Relaxed structures: Cmcm CaSO4(100) on I41/a ZrGeO4(112)

1 cell of CaSO4(100) on 1 of ZrGeO4(112), with [010] along [11-1]; the film is strained by +1.9% and −1.2% in the plane and −0.2% along its normal. The learned potential PET-MAD placed the film on the substrate, for up to three pairs of terminations. DFT then relaxed up to 6 Å on each side of the interface, with the rest of the substrate held and the rest of the film rigid, and the same atoms of each slab alone.

The interface (12 Ca, 14 Ge, 104 O, 12 S and 14 Zr atoms), relaxed in r2SCAN+rVV10:
156
Lattice="6.3002 0 0 0 6.8852 0 0 0 53.76" pbc="T T F"
O 2.781 5.825 6.826
O 4.797 3.3 7.092
O 2.564 1.797 7.28
O 5.276 0.251 7.445
Ge 4.366 1.778 7.819
O 0.514 4.761 7.788
Zr 4.368 5.178 7.867
Zr 1.405 6.76 7.94
Ge 1.464 3.248 8.026
O 0.6 1.878 8.677
O 2.828 3.955 8.851
O 3.119 6.642 9.111
O 4.497 2.036 9.614
O 4.802 4.833 9.987
O 0.571 6.582 9.968
O 0.93 3.618 10.604
Ge 3.18 0.02 10.842
Zr 6.295 1.692 10.766
Zr 3.206 3.439 10.833
Ge 0.026 5.118 10.811
O 2.242 1.506 11.01
O 4.744 0.342 11.598
O 2.653 5.379 11.563
O 4.983 3.117 11.946
O 0.144 5.487 12.54
O 0.373 1.398 12.892
O 2.476 3.233 12.938
O 2.829 0.21 13.48
Zr 5.076 0 13.683
Ge 1.926 1.721 13.683
Ge 5.076 3.443 13.683
Zr 1.926 5.164 13.683
O 4.172 4.954 13.887
O 4.526 1.931 14.428
O 0.329 3.766 14.475
O 0.558 6.562 14.826
O 2.025 2.045 15.423
O 2.254 4.841 15.775
O 4.357 6.675 15.822
O 4.71 3.652 16.363
Ge 0.657 0 16.566
Zr 3.807 1.721 16.566
Zr 0.657 3.443 16.566
Ge 3.807 5.164 16.566
O 6.053 1.512 16.77
O 0.107 5.374 17.311
O 2.21 0.323 17.358
O 2.439 3.119 17.709
O 3.906 5.487 18.306
O 4.135 1.398 18.658
O 6.238 3.233 18.705
O 0.291 0.21 19.246
Zr 2.538 0 19.45
Ge 5.688 1.721 19.45
Ge 2.538 3.443 19.45
Zr 5.688 5.164 19.45
O 1.635 4.954 19.653
O 1.988 1.931 20.195
O 4.091 3.766 20.241
O 4.32 6.562 20.593
O 5.79 2.05 21.184
O 6.017 4.825 21.53
O 1.827 6.676 21.566
O 2.207 3.658 22.144
Ge 4.416 0.028 22.322
Zr 1.275 1.724 22.321
Ge 1.277 5.156 22.283
Zr 4.442 3.445 22.359
O 3.522 1.536 22.518
O 5.962 0.338 23.107
O 3.897 5.424 23.138
O 6.222 3.103 23.483
O 1.348 5.479 23.996
O 1.624 1.306 24.368
O 3.854 3.243 24.557
Zr 0.016 0.019 25.189
O 3.987 0.348 25.222
Ge 0.069 3.439 25.23
Zr 3.08 5.258 25.184
Ge 3.008 1.888 25.301
O 5.486 4.968 25.536
O 1.767 3.55 25.786
O 5.956 1.964 26.134
O 1.563 6.308 26.293
O 3.352 1.941 27.245
O 3.549 5.076 27.39
O 5.386 6.575 28.025
Ca 5.735 1.974 28.424
S 4.578 5.39 28.405
Ca 1.378 5.465 28.364
S 2.531 2.015 28.516
O 5.524 4.268 28.526
O 1.668 3.19 28.554
O 1.66 0.848 28.651
O 3.545 2.058 29.587
O 3.839 5.63 29.654
O 0.308 2.134 30.726
O 0.482 5.653 30.713
Ca 2.631 2.172 31.92
S 5.746 2.164 31.919
O 4.851 3.344 31.907
O 2.255 4.44 31.865
S 1.37 5.628 31.892
Ca 4.513 5.612 31.927
O 2.282 6.793 31.901
O 4.843 0.992 31.952
O 0.334 2.182 33.101
O 0.512 5.622 33.101
O 3.484 2.18 34.19
O 3.662 5.622 34.19
O 1.731 0.991 35.381
S 2.612 2.179 35.379
Ca 5.791 2.179 35.379
O 1.728 3.365 35.377
O 5.418 4.435 35.377
Ca 1.355 5.622 35.379
S 4.534 5.621 35.379
O 5.415 6.809 35.38
O 3.484 2.182 36.567
O 3.662 5.622 36.568
O 0.334 2.18 37.657
O 0.511 5.622 37.657
O 4.881 0.991 38.848
Ca 2.641 2.179 38.845
S 5.762 2.179 38.845
O 4.878 3.365 38.843
O 2.267 4.435 38.844
S 1.384 5.621 38.845
Ca 4.505 5.622 38.845
O 2.265 6.809 38.846
O 0.334 2.182 40.034
O 0.512 5.622 40.034
O 3.484 2.18 41.123
O 3.662 5.622 41.123
O 1.723 1.002 42.324
S 2.614 2.181 42.314
Ca 5.79 2.181 42.324
O 1.721 3.357 42.321
O 5.425 4.446 42.32
Ca 1.353 5.623 42.325
S 4.532 5.623 42.314
O 5.423 6.801 42.322
O 3.492 2.184 43.505
O 3.655 5.621 43.505
O 0.2 2.182 44.578
O 0.647 5.623 44.581
Ca 2.564 2.183 45.705
Ca 4.576 5.624 45.705
O 4.839 1.014 45.943
S 5.762 2.182 45.874
O 4.835 3.348 45.942
O 2.311 4.459 45.947
S 1.384 5.626 45.878
O 2.31 6.793 45.945
O 0.46 2.186 46.934
O 0.387 5.626 46.938

The strained slab of Cmcm CaSO4(100) alone (12 Ca, 48 O and 12 S atoms), relaxed in r2SCAN+rVV10:
72
Lattice="6.3002 0 0 0 6.8852 0 0 0 33.6" pbc="T T F"
O 3.603 2.184 6.979
O 3.546 5.627 6.978
O 1.685 1.016 7.979
S 2.609 2.185 8.043
O 1.684 3.352 7.977
O 5.465 4.459 7.977
S 4.54 5.627 8.042
O 5.465 6.795 7.976
Ca 5.715 2.185 8.201
Ca 1.434 5.627 8.2
O 3.352 2.186 9.338
O 3.798 5.628 9.337
O 0.336 2.186 10.406
O 0.512 5.628 10.406
O 4.868 1.008 11.594
Ca 2.635 2.186 11.589
S 5.76 2.186 11.6
O 4.866 3.363 11.594
O 2.282 4.451 11.593
S 1.388 5.627 11.6
Ca 4.513 5.628 11.589
O 2.28 6.805 11.594
O 0.335 2.187 12.789
O 0.513 5.626 12.789
O 3.485 2.184 13.878
O 3.663 5.627 13.878
O 1.732 0.996 15.069
S 2.613 2.184 15.067
Ca 5.792 2.184 15.067
O 1.729 3.37 15.065
O 5.418 4.44 15.066
Ca 1.356 5.626 15.067
S 4.535 5.626 15.067
O 5.416 6.814 15.068
O 3.485 2.187 16.256
O 3.663 5.626 16.256
O 0.335 2.184 17.345
O 0.512 5.627 17.345
O 4.882 0.996 18.536
Ca 2.642 2.184 18.533
S 5.763 2.184 18.533
O 4.879 3.37 18.531
O 2.268 4.44 18.532
S 1.385 5.626 18.533
Ca 4.506 5.626 18.533
O 2.266 6.814 18.534
O 0.335 2.187 19.722
O 0.513 5.626 19.722
O 3.485 2.184 20.811
O 3.663 5.627 20.811
O 1.724 1.007 22.012
S 2.615 2.186 22.002
Ca 5.791 2.186 22.012
O 1.722 3.362 22.009
O 5.426 4.451 22.009
Ca 1.354 5.628 22.014
S 4.533 5.628 22.002
O 5.424 6.806 22.011
O 3.493 2.189 23.193
O 3.656 5.626 23.193
O 0.201 2.187 24.266
O 0.648 5.628 24.269
Ca 2.565 2.188 25.393
Ca 4.577 5.629 25.393
O 4.84 1.018 25.631
S 5.763 2.187 25.562
O 4.836 3.353 25.63
O 2.312 4.463 25.635
S 1.385 5.63 25.566
O 2.311 6.798 25.633
O 0.461 2.191 26.622
O 0.388 5.631 26.626
